Relaxed point defects in LuAlO3 (Pnma)

Each is one defect in a periodic cell, named by the atoms that it adds and removes. Nearby atoms may have rearranged, and its site needn't be the most stable one. Unless it was free, the lattice is the bulk crystal's, which may come from another functional.

O in place of one Al atom (Al15Lu16O49, charge +2, atomic moments summing to 0.9 μB), loosely relaxed in r2SCAN:
80
Lattice="0 0 10.188 -5.3296 -7.3072 5.094 5.3296 -7.3072 5.094" pbc="T T T"
Lu -0.33 -1.815 2.677
O 1.079 -3.302 3.559
O -1.578 -3.318 4.068
O -0.135 -5.485 4.63
Al 0.022 -3.661 5.083
Al 0.003 -0.013 5.102
Lu 3.009 -5.547 5.16
Lu -2.308 -5.44 5.155
O 0.153 -1.835 5.561
O 1.552 -6.979 6.13
O -3.657 -6.888 6.116
O 1.613 -4.013 6.099
O -1.088 -6.961 6.622
O -1.066 -3.986 6.624
O 4.116 -6.855 6.762
O -2.507 -9.146 7.192
O 2.824 -9.145 7.168
Lu 0.327 -5.479 7.513
Lu -0.324 -9.158 7.703
Al 2.566 -7.373 7.68
Al -2.625 -7.334 7.694
Lu -0.413 -1.895 7.678
O -2.801 -5.493 8.094
O 2.543 -5.504 8.094
O 1.075 -3.292 8.645
O 1.088 -10.595 8.66
O -4.247 -7.657 8.665
O 1.055 -7.696 8.669
O -1.566 -10.623 9.162
O -1.593 -7.678 9.196
O 3.72 -7.673 9.196
O -1.597 -3.307 9.162
O -0.215 -12.701 9.572
O -0.15 -5.494 9.655
Lu -2.989 -9.163 10.123
Lu 2.331 -9.154 10.108
Al 0.007 -10.909 10.209
Al 0.012 -7.304 10.179
Lu -2.332 -5.477 10.24
Al 0.001 -3.713 10.152
Lu 3.014 -5.491 10.255
O 0.149 -9.123 10.689
O 0.227 -1.938 10.778
O 1.582 -11.324 11.201
O 1.595 -6.936 11.185
O 1.592 -4.012 11.191
O -3.736 -6.957 11.259
O -1.065 -11.318 11.712
O 4.269 -6.979 11.745
O -1.028 -6.913 11.692
O -1.08 -4.038 11.695
O 2.779 -9.141 12.249
O -2.534 -9.092 12.285
Lu 0.362 -12.801 12.633
Al 2.643 -10.968 12.729
Al -2.663 -10.949 12.718
Al 2.632 -7.297 12.687
Al -2.512 -7.248 12.659
Lu 0.348 -5.454 12.667
Al -2.651 -3.664 12.732
Al 2.669 -3.668 12.741
Lu -0.316 -9.162 12.823
O -2.825 -5.501 13.218
O 2.513 -5.482 13.194
O 1.074 -10.634 13.75
O -4.37 -7.679 13.821
O 1.067 -7.667 13.75
O -1.598 -10.616 14.247
O -1.613 -7.652 14.245
O 3.596 -7.688 14.28
O -0.129 -12.805 14.808
O -5.086 -7.361 14.941
Lu 2.31 -9.179 15.233
Al -0.015 -10.973 15.255
Lu -2.955 -9.164 15.256
Al -0.007 -7.315 15.28
O 0.114 -9.148 15.73
O 1.593 -11.309 16.29
O -1.089 -11.318 16.781
Lu 0.335 -12.745 17.658

O in place of one Al atom (Al15Lu16O49, charge -2, atomic moments summing to 0.9 μB), loosely relaxed in r2SCAN:
80
Lattice="0 0 10.188 -5.3296 -7.3072 5.094 5.3296 -7.3072 5.094" pbc="T T T"
Lu -0.336 -1.773 2.454
Al -2.66 -3.657 2.566
Al 2.669 -3.659 2.558
O 1.051 -3.27 3.558
O -1.576 -3.301 4.069
O -0.148 -5.491 4.64
Al -0.008 -3.634 5.106
Al -0.031 -0.068 5.076
Lu 3.06 -5.7 5.216
Lu -2.314 -5.522 5.151
O 0.148 -1.846 5.68
O 1.579 -6.998 6.147
O 1.616 -4.075 6.081
O -3.48 -7.021 6.171
O -1.12 -4.07 6.588
O -0.975 -7.012 6.674
O 4.157 -7.02 6.9
O -2.495 -9.167 7.15
O 2.779 -9.168 7.178
Lu 0.331 -5.449 7.528
Al -2.666 -3.681 7.625
Al 2.665 -3.67 7.624
Lu -0.316 -9.154 7.671
Al -2.587 -7.338 7.692
Al 2.603 -7.341 7.742
Lu -0.369 -1.684 7.948
O -2.788 -5.509 8.146
O 2.454 -5.485 8.171
O 1.061 -3.303 8.606
O 1.102 -10.538 8.686
O -4.27 -7.71 8.653
O 1.061 -7.711 8.705
O -1.566 -10.514 9.149
O -1.576 -7.697 9.199
O -1.616 -3.346 9.161
O 3.678 -7.695 9.277
O -0.197 -12.527 9.426
O -0.138 -5.499 9.675
Lu -3.038 -9.161 10.093
Lu 2.349 -9.183 10.131
Al -0.033 -10.838 10.208
Al 0.008 -7.316 10.206
Al 0.033 -3.705 10.171
Lu -2.297 -5.463 10.254
Lu 3.004 -5.482 10.277
O 0.073 -13.554 10.354
O 0.095 -1.956 10.59
O 0.173 -9.115 10.757
O -3.689 -6.96 11.103
O 1.568 -11.376 11.179
O 1.578 -6.921 11.221
O 1.586 -4.07 11.227
O -1.066 -11.42 11.679
O 4.241 -6.967 11.727
O -1.063 -6.916 11.703
O -1.088 -4.041 11.705
O -2.424 -9.172 12.183
O 2.778 -9.164 12.251
Lu 0.373 -12.92 12.578
Al -2.612 -7.331 12.671
Al 2.601 -7.311 12.729
Lu 0.331 -5.458 12.692
Lu -0.33 -9.16 12.888
O -2.795 -5.469 13.193
O 2.493 -5.461 13.26
O -4.139 -7.653 13.556
O 1.076 -10.639 13.744
O 1.006 -7.644 13.731
O 3.543 -7.663 14.229
O -1.611 -10.594 14.261
O -1.571 -7.654 14.251
O -0.156 -12.821 14.799
Al -0.016 -10.986 15.248
Lu 2.367 -9.152 15.216
Lu -3.164 -8.964 15.191
Al 0.007 -7.325 15.285
O 0.169 -9.165 15.714
O 1.586 -11.346 16.296
O -1.054 -11.351 16.812
Lu 0.412 -12.886 17.561

O in place of one Al atom (Al15Lu16O49, charge -4, atomic moments summing to 0.9 μB), loosely relaxed in r2SCAN:
80
Lattice="0 0 10.188 -5.3296 -7.3072 5.094 5.3296 -7.3072 5.094" pbc="T T T"
Lu -0.471 -1.715 2.551
O 1.07 -3.238 3.58
O -1.595 -3.252 4.058
O -0.135 -5.424 4.63
Al 0.041 -7.269 5.08
Lu -2.318 -5.466 5.15
Al 0.009 -3.587 5.101
Lu 3.151 -5.643 5.155
O 0.162 -1.79 5.649
O -3.537 -6.95 6.097
O 1.574 -6.92 6.124
O 1.608 -4.009 6.125
O -0.984 -6.934 6.624
O -1.113 -4.01 6.564
O 4.121 -6.961 6.795
O -2.324 -9.139 7.131
O 2.665 -9.124 7.213
Lu 0.302 -5.391 7.531
Lu -0.252 -9.143 7.638
Al -2.597 -7.339 7.609
Al 2.588 -7.259 7.695
Lu -0.419 -1.67 7.943
O -2.829 -5.515 8.061
O 2.425 -5.427 8.18
O -4.268 -7.703 8.614
O 1.075 -10.583 8.672
O 1.043 -7.651 8.675
O 1.069 -3.188 8.703
O -1.728 -3.443 9.07
O -1.579 -10.548 9.156
O -1.585 -7.648 9.163
O 3.675 -7.636 9.255
O -0.155 -5.445 9.666
O -0.106 -12.656 9.783
Lu -3.02 -9.131 10.064
Lu 2.304 -9.133 10.105
Al -0.042 -10.9 10.195
Al -5.302 -7.285 10.171
Al -0.015 -7.271 10.168
Lu -2.324 -5.397 10.17
Lu 3.067 -5.501 10.259
Al 0.092 -3.599 10.299
O -0.638 -1.863 10.275
O 0.133 -9.107 10.696
O -3.687 -6.903 11.084
O 1.602 -11.281 11.174
O 1.592 -6.977 11.158
O 1.612 -4.331 11.257
O 0.918 -2.225 11.362
O -1.067 -6.883 11.661
O 4.273 -6.903 11.699
O -1.103 -4.022 11.725
O -1.069 -11.307 11.76
O -2.455 -9.106 12.197
O 2.786 -9.119 12.213
Lu 0.367 -12.942 12.398
Al -2.633 -7.253 12.604
Al 2.618 -10.962 12.685
Al -2.667 -10.928 12.744
Al 2.584 -7.272 12.674
Lu 0.334 -5.466 12.688
Lu -0.339 -9.135 12.851
O -2.805 -5.442 13.192
O 2.512 -5.441 13.247
O -4.165 -7.611 13.539
O 1.066 -10.564 13.722
O 0.993 -7.587 13.678
O 3.516 -7.554 14.14
O -1.529 -7.548 14.196
O -1.617 -10.52 14.281
O -0.132 -12.779 14.659
Lu -3.078 -8.823 15.063
Al 0.02 -10.974 15.237
Lu 2.442 -9.126 15.197
O 0.193 -9.11 15.694
O 1.584 -11.31 16.286
O -1.022 -11.361 16.791
Al 2.64 -10.956 17.815
Al -2.665 -10.941 17.79
Lu 0.315 -12.856 17.914

O in place of one Al atom (Al15Lu16O49, charge -6, atomic moments summing to 0.8 μB), loosely relaxed in r2SCAN:
80
Lattice="0 0 10.188 -5.3296 -7.3072 5.094 5.3296 -7.3072 5.094" pbc="T T T"
Lu -0.355 -1.691 2.328
O 1.027 -3.248 3.628
O -1.622 -3.31 4.079
O -0.142 -5.428 4.682
Al 0.043 -7.277 5.099
Lu 3.13 -5.566 5.117
Al -0.032 -3.554 5.115
Lu -2.331 -5.459 5.159
O 0.123 -1.785 5.64
O -3.577 -6.958 6.141
O 1.583 -6.899 6.124
O 1.6 -3.975 6.138
O -0.984 -6.888 6.635
O -1.138 -4.02 6.572
O 4.135 -6.929 6.762
O 2.731 -9.131 7.211
O -2.213 -9.027 7.198
Lu 0.326 -5.37 7.513
Al 2.65 -10.944 7.631
Lu -0.198 -9.169 7.614
Al -2.566 -7.306 7.648
Al 2.615 -7.273 7.675
O -2.853 -5.513 8.075
Lu -0.499 -1.678 8.072
O 2.443 -5.436 8.163
O -4.264 -7.711 8.607
O 1.089 -10.579 8.692
O 1.057 -7.679 8.655
O 1.089 -3.218 8.705
O -1.699 -3.522 9.1
O -1.591 -10.555 9.163
O -1.605 -7.636 9.222
O 3.691 -7.641 9.217
O -0.213 -5.511 9.589
O -0.092 -12.627 9.795
Lu -3.041 -9.154 10.058
Lu 2.328 -9.13 10.115
Al -0.054 -10.881 10.197
Al -5.309 -7.314 10.159
Al -0.013 -7.282 10.16
Lu 3.077 -5.55 10.229
Lu -2.326 -5.394 10.185
Al 0.129 -3.631 10.297
O -0.504 -1.819 10.3
O 0.133 -9.118 10.704
O 1.627 -7.095 11.11
O -3.699 -6.911 11.084
O 1.467 -4.647 11.134
O 1.599 -11.28 11.192
O 1.23 -2.569 11.507
O -1.057 -6.887 11.685
O 4.26 -6.869 11.659
O -1.114 -4.029 11.711
O -1.073 -11.289 11.771
O -2.448 -9.093 12.189
O 2.76 -9.116 12.24
Lu 0.359 -12.895 12.422
Al 2.504 -3.525 12.545
Al -2.652 -7.264 12.608
Al 2.625 -10.959 12.711
Al 2.579 -7.229 12.658
Lu 0.279 -5.468 12.739
Al -2.675 -10.907 12.762
Lu -0.343 -9.128 12.871
O -2.797 -5.445 13.19
O 2.446 -5.372 13.206
O -4.175 -7.561 13.546
O 1.061 -10.583 13.719
O 0.988 -7.553 13.669
O 3.569 -7.355 14.11
O -1.556 -7.563 14.234
O -1.621 -10.498 14.278
O -0.117 -12.776 14.646
Lu 2.595 -9.052 15.144
Lu -3.228 -8.771 15.104
Al 0.013 -10.958 15.239
O 0.211 -9.1 15.671
O 1.52 -11.347 16.344
O -1.108 -11.33 16.754
Lu 0.288 -12.861 17.913

Lu in place of one O atom (Al16Lu17O47, charge +1, atomic moments summing to 1.6 μB), loosely relaxed in r2SCAN:
80
Lattice="0 0 10.188 -5.3296 -7.3072 5.094 5.3296 -7.3072 5.094" pbc="T T T"
Lu -0.371 -1.876 2.592
O 1.056 -3.308 3.536
O -1.633 -3.288 4.101
O -0.126 -5.48 4.63
Al -0.029 -3.624 5.026
Lu 3.13 -5.48 5.114
Lu -2.371 -5.48 5.186
O 0.139 -1.857 5.584
O -3.758 -7.061 6.021
O 1.721 -6.998 6.01
O 1.72 -3.963 6.012
O 4.319 -6.976 6.617
O -1 -6.928 6.584
O -1.001 -4.032 6.584
O -2.525 -9.176 7.135
Lu 0.712 -5.482 7.13
O 2.792 -9.115 7.187
Al -2.913 -7.496 7.585
Al 2.756 -7.317 7.639
Al 2.598 -10.9 7.713
Lu -0.338 -9.062 7.721
Lu -0.338 -1.898 7.72
O 2.645 -5.48 8.065
Lu -1.49 -5.48 8.247
O 1.087 -7.578 8.63
O 1.088 -3.382 8.632
O 1.044 -10.535 8.656
O -4.33 -7.761 8.675
O -1.586 -10.6 9.152
O 3.741 -7.665 9.175
O -1.598 -7.64 9.153
O -1.597 -3.322 9.153
O -0.089 -12.788 9.696
O -0.202 -5.48 9.953
Lu -3.002 -9.15 10.131
Lu 2.297 -9.08 10.084
Al -0.002 -10.915 10.17
Al -0.004 -7.287 10.208
Al 5.3 -7.337 10.201
Al -0.004 -3.674 10.209
Al -0.001 -0.046 10.171
Lu 3.001 -5.481 10.25
O 0.114 -9.081 10.642
O 0.114 -1.879 10.642
Lu -2.436 -5.48 10.744
O 1.571 -11.205 11.115
O 1.59 -6.945 11.204
O 1.589 -4.016 11.206
O -3.803 -7.021 11.266
O -1.011 -11.291 11.71
O 4.225 -6.948 11.7
O -1.103 -6.999 11.806
O -1.103 -3.961 11.805
O 2.805 -9.092 12.229
O -2.539 -9.153 12.28
Lu 0.359 -5.482 12.637
Lu 0.402 -12.788 12.717
Al -2.574 -10.951 12.733
Al 2.416 -10.771 12.679
Al 2.666 -7.297 12.728
Al 2.665 -3.664 12.728
Lu -0.372 -9.085 12.78
Al -2.732 -7.367 12.807
O -2.883 -5.48 13.189
O 2.54 -5.481 13.208
O -4.287 -7.733 13.75
O 1.055 -7.653 13.723
O 1 -10.506 13.77
O 3.743 -7.669 14.247
O -1.588 -10.603 14.268
O -1.634 -7.673 14.289
O -0.126 -12.787 14.83
Lu -3.033 -9.188 15.177
Lu 2.327 -9.119 15.225
Al -0.029 -7.337 15.213
Al -0.03 -10.93 15.295
O 0.138 -9.104 15.772
O 1.527 -11.246 16.36
O -1.106 -11.321 16.793
Lu 0.247 -12.788 17.749

Lu in place of one O atom (Al16Lu17O47, charge +3), loosely relaxed in r2SCAN:
80
Lattice="0 0 10.188 -5.3296 -7.3072 5.094 5.3296 -7.3072 5.094" pbc="T T T"
Lu -0.357 -1.911 2.592
O 1.059 -3.327 3.554
O -1.637 -3.322 4.1
O -0.155 -5.481 4.65
Lu -2.406 -5.48 5.069
Lu 3.118 -5.481 5.091
Al -0.035 -3.654 5.054
Al -0.027 -0.041 5.109
O 0.132 -1.885 5.603
O 1.702 -6.973 6.045
O 1.701 -3.989 6.046
O -3.756 -6.978 6.116
O 4.309 -6.987 6.608
O -1.085 -6.885 6.632
O -1.086 -4.076 6.632
O -2.524 -9.206 7.112
O 2.8 -9.123 7.195
Lu 0.821 -5.482 7.261
Al -2.93 -7.581 7.595
Al 2.79 -7.338 7.641
Al 2.601 -10.895 7.688
Lu -0.329 -9.104 7.732
Lu -0.329 -1.855 7.733
O 2.734 -5.481 8.097
Lu -1.471 -5.481 8.177
O 1.081 -7.568 8.618
O 1.082 -3.393 8.62
O 1.07 -10.563 8.688
O -4.327 -7.767 8.676
O -1.687 -7.556 9.097
O -1.686 -3.405 9.097
O -1.586 -10.596 9.152
O 3.758 -7.683 9.174
O -0.076 -12.788 9.7
O -0.194 -5.48 9.825
Lu 2.313 -9.07 10.062
Al 0.002 -10.925 10.185
Lu -3.012 -9.171 10.15
Al 0.018 -7.278 10.212
Al 0.018 -3.683 10.212
Al 0.002 -0.035 10.184
Lu 3.026 -5.48 10.29
O 0.113 -9.082 10.618
O 0.113 -1.878 10.618
Lu -2.454 -5.48 10.713
O 1.573 -11.289 11.21
O 1.581 -6.929 11.2
O 1.58 -4.031 11.202
O -3.798 -7.044 11.253
O -1.022 -11.281 11.701
O 4.238 -6.954 11.705
O -1.096 -6.979 11.753
O -1.096 -3.981 11.753
O 2.806 -9.062 12.204
O -2.53 -9.145 12.289
Lu 0.308 -12.788 12.704
Al -2.54 -10.931 12.735
Al 2.401 -10.687 12.689
Al 2.664 -7.287 12.726
Lu 0.357 -5.481 12.677
Al 2.664 -3.674 12.726
Lu -0.358 -9.049 12.78
Al -2.728 -7.372 12.782
O -2.849 -5.48 13.096
O 2.552 -5.481 13.193
O 1.059 -7.633 13.74
O 1.004 -10.5 13.77
O -4.26 -7.704 13.781
O 3.743 -7.673 14.247
O -1.571 -10.586 14.266
O -1.638 -7.638 14.288
O -0.102 -12.787 14.843
Lu -3.015 -9.198 15.156
Lu 2.317 -9.098 15.244
Al -0.035 -7.307 15.242
Al -0.027 -10.92 15.296
O 0.132 -9.076 15.791
O 1.531 -11.223 16.348
O -1.092 -11.314 16.798
Lu 0.245 -12.787 17.742

Lu in place of one O atom (Al16Lu17O47, charge +5), loosely relaxed in r2SCAN:
80
Lattice="0 0 10.188 -5.3296 -7.3072 5.094 5.3296 -7.3072 5.094" pbc="T T T"
Lu -0.388 -1.97 2.606
O 1.086 -3.346 3.541
O -1.63 -3.364 4.119
O -0.127 -5.481 4.588
Lu -2.348 -5.476 4.951
Al 0.023 -7.266 5.084
Lu 3.025 -5.477 5.082
Al 0.023 -3.696 5.086
Al -0.001 -0.054 5.126
O 0.131 -1.906 5.61
O 1.72 -6.958 6.075
O 1.716 -4.003 6.077
O -3.531 -6.697 6.532
O 4.309 -7.076 6.579
O -0.889 -6.838 6.668
O -0.9 -4.13 6.661
O -2.471 -9.293 6.985
O 2.763 -9.133 7.282
Lu 0.753 -5.481 7.478
Al 2.777 -7.319 7.629
Al 2.586 -10.912 7.699
Lu -0.306 -9.076 7.7
Al -3.008 -7.865 7.7
Lu -0.307 -1.883 7.704
Lu -1.965 -5.482 7.842
O 2.828 -5.481 8.051
O 1.081 -7.558 8.632
O 1.08 -3.404 8.632
O -4.366 -7.872 8.735
O 1.087 -10.609 8.767
O -1.819 -7.551 9.035
O -1.816 -3.408 9.029
O -1.594 -10.565 9.109
O 3.771 -7.625 9.169
O -0.398 -5.482 9.519
O -0.076 -12.789 9.812
Lu 2.334 -9.027 9.981
Al -0.094 -10.882 10.134
Lu -3.019 -9.205 10.24
Al 0.016 -7.235 10.17
Al 0.015 -3.727 10.169
Lu 3.096 -5.48 10.275
O 0.141 -9.082 10.627
O 0.142 -1.876 10.627
Lu -2.421 -5.482 10.723
O 1.561 -6.868 11.155
O 1.562 -4.091 11.154
O -3.784 -7.07 11.279
O 1.78 -11.54 11.59
O -1.029 -11.19 11.668
O -1.084 -6.968 11.706
O 4.266 -6.91 11.685
O -1.085 -3.995 11.702
O 2.861 -8.971 12.08
O -2.569 -9.134 12.382
Lu 0.077 -12.78 12.619
Al -2.556 -10.949 12.724
Al 2.675 -7.256 12.689
Lu 0.385 -5.479 12.66
Al 2.676 -3.704 12.69
Al 2.324 -10.406 12.782
Lu -0.389 -8.996 12.793
Al -2.745 -7.355 12.797
O -2.835 -5.48 13.045
O 2.586 -5.481 13.18
O 1.085 -7.617 13.727
O 0.967 -10.41 13.821
O -4.243 -7.657 13.867
O 3.733 -7.703 14.204
O -1.557 -10.646 14.26
O -1.633 -7.596 14.312
O 0.085 -12.79 14.781
Lu -2.994 -9.247 15.074
Al 5.228 -7.386 15.226
Al 0 -10.91 15.311
Lu 2.31 -9.068 15.329
O 0.132 -9.058 15.792
O 1.547 -11.2 16.37
O -1.064 -11.357 16.776
Lu 0.243 -12.785 17.794

Lu in place of one O atom (Al16Lu17O47, charge -1), loosely relaxed in r2SCAN:
80
Lattice="0 0 10.188 -5.3296 -7.3072 5.094 5.3296 -7.3072 5.094" pbc="T T T"
Lu -0.385 -1.895 2.581
O 1.06 -3.313 3.541
O -1.62 -3.267 4.087
O -0.147 -5.481 4.593
Al -0.012 -3.645 5.036
Lu 3.135 -5.48 5.168
Lu -2.37 -5.48 5.295
O 0.141 -1.863 5.601
O -3.747 -7.182 5.89
O 1.737 -6.993 6.016
O 1.735 -3.968 6.017
O 4.343 -6.989 6.612
O -0.927 -6.924 6.581
O -0.927 -4.038 6.581
O -2.539 -9.169 7.14
O 2.793 -9.118 7.181
Lu 0.69 -5.482 7.234
Al -2.972 -7.472 7.535
Al 2.783 -7.306 7.622
Al 2.592 -10.915 7.723
Lu -0.364 -9.012 7.722
Lu -0.364 -1.949 7.722
O 2.68 -5.481 8.068
Lu -1.609 -5.479 8.252
O 1.008 -10.511 8.602
O 1.11 -7.577 8.637
O 1.111 -3.383 8.639
O -4.363 -7.817 8.684
O -1.597 -10.582 9.154
O 3.74 -7.655 9.182
O -1.574 -7.65 9.185
O -1.573 -3.311 9.185
O -0.101 -12.787 9.669
O -0.151 -5.48 9.914
Lu -3.006 -9.136 10.127
Lu 2.28 -9.08 10.072
Al -0.014 -10.908 10.15
Al 5.291 -7.355 10.216
Al -0.011 -7.274 10.202
Lu 2.996 -5.48 10.236
Al -0.011 -3.686 10.203
Al -0.014 -0.052 10.15
O 0.102 -9.059 10.635
O 0.102 -1.9 10.636
Lu -2.457 -5.481 10.696
O 1.583 -11.085 10.983
O 1.592 -6.942 11.217
O 1.591 -4.017 11.219
O -3.796 -7.034 11.259
O -0.988 -11.278 11.705
O 4.214 -6.962 11.712
O -1.098 -6.98 11.81
O -1.099 -3.981 11.81
O 2.79 -9.099 12.234
O -2.538 -9.15 12.274
Al 2.355 -10.795 12.628
Lu 0.363 -5.481 12.64
Al -2.549 -10.962 12.716
Al 2.667 -7.299 12.738
Al 2.667 -3.662 12.738
Lu -0.387 -9.068 12.767
Al -2.738 -7.353 12.817
Lu 0.609 -12.789 12.863
O -2.923 -5.48 13.195
O 2.546 -5.481 13.235
O -4.322 -7.757 13.696
O 1.058 -7.647 13.726
O 0.967 -10.449 13.779
O 3.732 -7.686 14.249
O -1.589 -10.613 14.275
O -1.621 -7.695 14.275
O -0.134 -12.787 14.922
Lu -3.05 -9.188 15.166
Lu 2.324 -9.132 15.221
Al -0.013 -7.316 15.223
Al -0.039 -10.913 15.309
O 0.141 -9.097 15.789
O 1.534 -11.234 16.353
O -1.117 -11.307 16.805
Lu 0.24 -12.787 17.732

Lu in place of one O atom (Al16Lu17O47, charge -3), loosely relaxed in r2SCAN:
80
Lattice="0 0 10.188 -5.3296 -7.3072 5.094 5.3296 -7.3072 5.094" pbc="T T T"
Lu -0.365 -1.942 2.55
O 1.06 -3.348 3.551
O -1.608 -3.263 4.06
O -0.179 -5.481 4.589
Al -0.022 -3.68 5.054
Al -0.048 -0.111 5.127
Lu 3.16 -5.48 5.166
Lu -2.362 -5.48 5.4
O 0.081 -1.92 5.573
O -3.709 -7.239 5.891
O 1.737 -6.963 6.034
O 1.735 -3.997 6.035
O 4.362 -7.007 6.613
O -0.913 -6.937 6.619
O -0.913 -4.025 6.618
O -2.551 -9.195 7.143
O 2.845 -9.099 7.197
Lu 0.656 -5.482 7.389
Al -2.976 -7.495 7.559
Al 2.799 -7.304 7.613
Al 2.598 -10.94 7.712
Lu -0.359 -9.032 7.708
Lu -0.361 -1.93 7.708
O 2.738 -5.48 8.048
Lu -1.712 -5.48 8.392
O 1.017 -10.514 8.605
O 1.139 -7.626 8.608
O 1.14 -3.334 8.609
O -4.391 -7.878 8.673
O -1.568 -7.727 9.129
O -1.567 -3.233 9.128
O -1.581 -10.629 9.157
O 3.74 -7.612 9.198
O 0.173 -5.48 9.679
O -0.031 -12.786 9.764
Lu -3.018 -9.17 10.14
Lu 2.278 -9.065 10.058
Al 0.016 -10.916 10.156
Al -0.058 -7.228 10.17
Lu 2.98 -5.48 10.228
Al -0.059 -3.732 10.169
Al 0.015 -0.044 10.156
O 0.102 -9.037 10.615
O 0.101 -1.922 10.614
Lu -2.927 -5.478 10.698
O 1.621 -11.027 10.985
O -3.785 -7.332 11.217
O 1.583 -6.939 11.229
O 1.582 -4.019 11.23
O -0.968 -11.26 11.707
O 4.209 -6.979 11.702
O -1.117 -6.927 11.741
O -1.116 -4.033 11.74
O 2.778 -9.073 12.237
O -2.487 -9.168 12.291
Lu 0.321 -5.481 12.636
Al -2.531 -10.964 12.707
Al 2.351 -10.774 12.653
Lu -0.367 -9.021 12.739
Al 2.664 -7.282 12.74
Al 2.665 -3.679 12.74
Al -2.73 -7.328 12.806
Lu 0.592 -12.789 12.873
O 2.524 -5.48 13.236
O -2.906 -5.481 13.309
O -4.314 -7.751 13.699
O 1.058 -7.613 13.737
O 0.938 -10.39 13.768
O -1.609 -7.698 14.249
O -1.589 -10.655 14.292
O 3.748 -7.638 14.251
O -0.028 -12.788 14.994
Lu -3.052 -9.203 15.152
Lu 2.312 -9.097 15.234
Al -0.022 -7.282 15.242
Al -0.046 -10.851 15.317
O 0.08 -9.04 15.761
O 1.549 -10.929 16.308
O -1.118 -11.295 16.798
Lu 0.227 -12.796 17.735

Lu in place of one O atom (Al16Lu17O47, charge +2, atomic moments summing to 0.7 μB), loosely relaxed in r2SCAN:
80
Lattice="0 0 10.188 -5.3296 -7.3072 5.094 5.3296 -7.3072 5.094" pbc="T T T"
Lu -0.359 -1.917 2.592
O 1.064 -3.331 3.556
O -1.634 -3.318 4.089
O -0.154 -5.481 4.602
Lu -2.387 -5.48 5.069
Lu 3.107 -5.48 5.109
Al -0.022 -3.666 5.059
Al -0.03 -0.051 5.11
O 0.133 -1.887 5.609
O -3.75 -6.998 6.081
O 1.705 -6.954 6.057
O 1.701 -4.009 6.059
O 4.317 -6.982 6.616
O -1.031 -6.886 6.595
O -1.031 -4.075 6.594
O -2.529 -9.195 7.125
O 2.805 -9.121 7.185
Lu 0.769 -5.485 7.332
Al -2.941 -7.555 7.619
Al 2.787 -7.332 7.642
Al 2.599 -10.895 7.683
Lu -0.338 -9.081 7.736
Lu -0.339 -1.88 7.735
Lu -1.563 -5.477 8.146
O 2.721 -5.481 8.109
O 1.095 -7.579 8.622
O 1.095 -3.382 8.625
O 1.061 -10.558 8.672
O -4.341 -7.804 8.691
O -1.629 -7.626 9.134
O -1.629 -3.334 9.134
O -1.586 -10.606 9.157
O 3.753 -7.687 9.179
O -0.083 -12.787 9.698
O -0.209 -5.48 9.792
Lu -3.009 -9.177 10.142
Lu 2.313 -9.087 10.075
Al 0.003 -10.926 10.183
Al -0.002 -7.282 10.191
Al -0.002 -3.678 10.192
Al 0.004 -0.034 10.182
Lu 3.023 -5.48 10.286
O 0.128 -9.088 10.631
O 0.127 -1.872 10.631
Lu -2.451 -5.48 10.697
O 1.579 -11.272 11.178
O -3.797 -7.036 11.247
O 1.576 -6.929 11.198
O 1.575 -4.031 11.201
O -1.014 -11.286 11.71
O 4.232 -6.956 11.703
O -1.097 -6.975 11.756
O -1.097 -3.986 11.756
O 2.8 -9.073 12.218
O -2.527 -9.147 12.278
Lu 0.346 -12.788 12.718
Al -2.547 -10.937 12.736
Al 2.384 -10.711 12.716
Al 2.664 -7.29 12.727
Lu 0.357 -5.481 12.653
Al 2.664 -3.671 12.728
Lu -0.361 -9.044 12.779
Al -2.732 -7.373 12.777
O -2.859 -5.48 13.102
O 2.552 -5.481 13.193
O 1.063 -7.63 13.742
O 0.988 -10.46 13.788
O -4.271 -7.71 13.764
O -1.578 -10.581 14.272
O 3.742 -7.663 14.251
O -1.635 -7.643 14.277
O -0.11 -12.787 14.843
Lu -3.018 -9.181 15.169
Lu 2.32 -9.09 15.238
Al -0.024 -7.295 15.246
Al -0.031 -10.909 15.299
O 0.133 -9.073 15.797
O 1.532 -11.231 16.343
O -1.098 -11.312 16.796
Lu 0.244 -12.788 17.74
